Relaxed structures: R-3m Sr2NI(10-14) on I-42m Cu2HgSiTe4(110)

3 cells of Sr2NI(10-14) on 2 of Cu2HgSiTe4(110), with [20-2-1] along [1-10]; the film is strained by −1.8% and −3.7% in the plane and +1.6% along its normal. The learned potential PET-MAD placed the film on the substrate, for up to three pairs of terminations. DFT then relaxed up to 6 Å on each side of the interface, with the rest of the substrate held and the rest of the film rigid, and the same atoms of each slab alone.

The interface (24 Cu, 12 Hg, 21 I, 21 N, 12 Si, 42 Sr and 48 Te atoms), relaxed in r2SCAN+rVV10:
180
Lattice="5.1226 6.9785 0 -9.5069 6.9785 0 0 0 60.48" pbc="T T F"
Te -0.835 0.96 6.793
Te -3.027 7.938 6.793
Cu -5.234 7.477 7.643
Cu 2.081 7.477 7.643
Te -1.819 4.478 8.759
Te -4.011 11.456 8.759
Si -2.221 6.997 8.914
Si 5.094 6.997 8.914
Te -7.076 7.718 9.211
Te 0.239 7.718 9.211
Hg -4.222 3.498 9.575
Hg -6.414 10.477 9.575
Te -1.231 0.94 10.995
Te -3.423 7.918 10.995
Cu -1.23 3.532 11.087
Cu -3.423 10.51 11.087
Cu -5.764 6.949 11.273
Cu 1.551 6.949 11.273
Te 1.226 4.424 11.43
Te -0.966 11.402 11.43
Hg 0 0 13.381
Si -4.753 3.489 13.381
Si 2.561 3.489 13.381
Te -2.292 4.142 13.381
Hg -2.192 6.979 13.381
Te -6.831 7.924 13.381
Te 0.484 7.924 13.381
Te -4.484 11.121 13.381
Te -6.041 4.435 15.364
Te 1.273 4.435 15.364
Cu -1.096 3.489 15.546
Cu -5.85 6.979 15.546
Cu 1.465 6.979 15.546
Cu -3.288 10.468 15.546
Te -1.288 0.945 15.727
Te -3.48 7.924 15.727
Si 0 0 17.71
Hg -4.753 3.489 17.71
Hg 2.561 3.489 17.71
Te -2.078 4.435 17.71
Si -2.192 6.979 17.71
Te -7.046 7.632 17.71
Te 0.269 7.632 17.71
Te -4.27 11.413 17.71
Te -1.288 0.945 19.693
Te -3.48 7.924 19.693
Cu -1.096 3.489 19.874
Cu -5.85 6.979 19.874
Cu 1.465 6.979 19.874
Cu -3.288 10.468 19.874
Te -6.041 4.435 20.055
Te 1.273 4.435 20.055
Hg 0 0 22.038
Si -4.753 3.489 22.038
Si 2.561 3.489 22.038
Te -2.292 4.142 22.038
Hg -2.192 6.979 22.038
Te -6.831 7.924 22.038
Te 0.484 7.924 22.038
Te -4.484 11.121 22.038
Te -6.041 4.435 24.021
Te 1.273 4.435 24.021
Cu -1.096 3.489 24.202
Cu -5.85 6.979 24.202
Cu 1.465 6.979 24.202
Cu -3.288 10.468 24.202
Te -1.288 0.945 24.384
Te -3.48 7.924 24.384
Si 0 0 26.367
Hg -4.753 3.489 26.367
Hg 2.561 3.489 26.367
Te -2.078 4.435 26.367
Si -2.192 6.979 26.367
Te -7.046 7.632 26.367
Te 0.269 7.632 26.367
Te -4.27 11.413 26.367
Te -3.525 7.942 28.355
Te 3.858 7.895 28.393
Cu -1.094 3.477 28.543
Te -6.04 4.476 28.583
Te 1.247 4.484 28.588
Cu 1.433 7.033 28.593
Cu -5.963 7.062 28.649
Cu -3.298 10.493 28.59
Hg -1.757 6.899 30.235
Hg -4.013 13.654 30.401
Si 0.282 10.524 30.609
Si 2.362 3.586 30.667
Te -2.278 4.18 30.713
Te -6.772 8.021 30.911
Te 0.68 8.014 30.877
Te -4.577 10.927 30.901
Te -6.277 4.61 32.21
Cu -0.635 3.628 32.504
Te 1.576 4.745 32.896
Cu -4.777 10.132 33.341
I -1.048 1.851 34.355
Sr 0.783 7.749 34.591
Sr 4.031 5.583 34.865
Sr -2.095 10.088 34.923
I -7.357 6.555 35.084
I -4.032 4.151 35.159
N -4.769 9.991 35.182
N 1.559 5.436 35.443
Sr -4.122 7.412 35.392
N -1.571 7.682 35.425
Sr -7.414 9.775 35.476
Sr -1.012 5.164 35.56
Sr -4.802 9.927 37.796
Sr 1.536 5.319 37.905
Sr -1.608 7.632 37.894
I 1.575 8.611 38.036
N -4.225 7.449 38.14
N -7.376 9.751 38.124
I -1.648 10.935 38.141
I -4.812 13.276 38.073
N -1.04 5.071 38.196
Sr -0.447 2.596 38.511
Sr -3.613 4.922 38.475
Sr -6.774 7.243 38.454
Sr -1.049 5.092 40.821
Sr -4.218 7.418 40.821
Sr -7.387 9.744 40.821
N -0.456 2.578 41.158
N -3.625 4.904 41.158
I 2.105 6.066 41.153
N -6.794 7.23 41.158
I -1.064 8.393 41.153
I -4.233 10.719 41.153
Sr -3.031 2.388 41.487
Sr -6.2 4.714 41.487
Sr -9.369 7.04 41.487
Sr -0.48 2.546 43.843
Sr -3.649 4.872 43.843
Sr -6.818 7.198 43.843
N -3.056 2.358 44.18
N -6.225 4.684 44.18
I -0.495 5.846 44.175
N -9.394 7.01 44.18
I -3.664 8.173 44.175
I -6.833 10.499 44.175
Sr 2.66 6.82 44.509
Sr -0.509 9.146 44.509
Sr -3.678 11.472 44.509
Sr -3.08 2.326 46.865
Sr -6.249 4.652 46.865
Sr -9.418 6.978 46.865
I 0.074 3.3 47.197
I -3.095 5.626 47.197
N 2.636 6.79 47.202
I -6.264 7.952 47.197
N -0.533 9.116 47.202
N -3.702 11.442 47.202
Sr 0.061 6.6 47.531
Sr -3.108 8.926 47.531
Sr -6.277 11.252 47.531
Sr 2.612 6.759 49.897
Sr -0.557 9.085 49.897
Sr -3.726 11.411 49.897
N 0.06 6.605 50.18
N -3.109 8.931 50.18
N -6.278 11.257 50.18
I -2.554 3.042 50.264
I -5.723 5.368 50.264
I -8.892 7.694 50.264
Sr 0.626 4.05 50.447
Sr -2.543 6.376 50.447
Sr -5.712 8.702 50.447
Sr 0.004 6.524 52.836
Sr -3.165 8.85 52.836
Sr -6.334 11.176 52.836
N 0.556 3.959 52.919
N -2.613 6.285 52.919
N -5.782 8.611 52.919
Sr -1.922 3.906 53.428
Sr -5.091 6.233 53.428
Sr -8.26 8.559 53.428
I 3.134 7.471 53.699
I -0.035 9.797 53.699
I -3.204 12.124 53.699

The strained slab of R-3m Sr2NI(10-14) alone (21 I, 21 N and 42 Sr atoms), relaxed in r2SCAN+rVV10:
84
Lattice="5.1226 6.9785 0 -9.5069 6.9785 0 0 0 33.6" pbc="T T F"
I -1.005 1.876 7.218
I -4.172 4.2 7.234
I -7.341 6.527 7.213
Sr 0.875 7.755 7.542
Sr -2.295 10.082 7.541
Sr -5.463 12.408 7.54
N 1.567 5.376 8.085
N -1.602 7.703 8.086
N -4.772 10.029 8.085
Sr -1.044 5.141 8.17
Sr -4.214 7.468 8.169
Sr -7.382 9.793 8.169
Sr 1.52 5.311 10.546
Sr -1.65 7.638 10.546
Sr -4.819 9.964 10.546
I 1.533 8.65 10.686
I -1.637 10.977 10.686
I -4.805 13.303 10.683
N -1.086 5.082 10.826
N -4.256 7.409 10.826
N -7.425 9.734 10.826
Sr -0.468 2.603 11.126
Sr -3.637 4.929 11.124
Sr -6.806 7.255 11.126
Sr -1.076 5.096 13.466
Sr -4.245 7.422 13.466
Sr -7.414 9.748 13.466
N -0.483 2.581 13.803
N -3.652 4.908 13.803
I 2.078 6.07 13.798
N -6.821 7.234 13.803
I -1.091 8.396 13.798
I -4.26 10.722 13.798
Sr -3.059 2.391 14.132
Sr -6.228 4.717 14.132
Sr -9.397 7.044 14.132
Sr -0.507 2.549 16.488
Sr -3.676 4.875 16.488
Sr -6.845 7.202 16.488
N -3.083 2.361 16.825
N -6.252 4.688 16.825
I -0.522 5.85 16.82
N -9.421 7.014 16.825
I -3.691 8.176 16.82
I -6.86 10.502 16.82
Sr 2.633 6.824 17.154
Sr -0.536 9.15 17.154
Sr -3.705 11.476 17.154
Sr -3.107 2.329 19.509
Sr -6.276 4.655 19.509
Sr -9.445 6.981 19.509
I 0.047 3.304 19.842
I -3.122 5.63 19.842
N 2.609 6.793 19.847
I -6.291 7.956 19.842
N -0.56 9.12 19.847
N -3.729 11.446 19.847
Sr 0.033 6.603 20.176
Sr -3.136 8.93 20.176
Sr -6.305 11.256 20.176
Sr 2.585 6.762 22.542
Sr -0.584 9.088 22.542
Sr -3.753 11.415 22.542
N 0.032 6.608 22.825
N -3.136 8.935 22.825
N -6.305 11.261 22.825
I -2.581 3.045 22.909
I -5.75 5.371 22.909
I -8.919 7.698 22.909
Sr 0.599 4.053 23.092
Sr -2.57 6.38 23.092
Sr -5.739 8.706 23.092
Sr -0.023 6.527 25.481
Sr -3.192 8.853 25.481
Sr -6.361 11.18 25.481
N 0.529 3.963 25.564
N -2.64 6.289 25.564
N -5.809 8.615 25.564
Sr -1.949 3.91 26.073
Sr -5.118 6.236 26.073
Sr -8.287 8.562 26.073
I 3.107 7.475 26.344
I -0.063 9.801 26.344
I -3.231 12.127 26.344
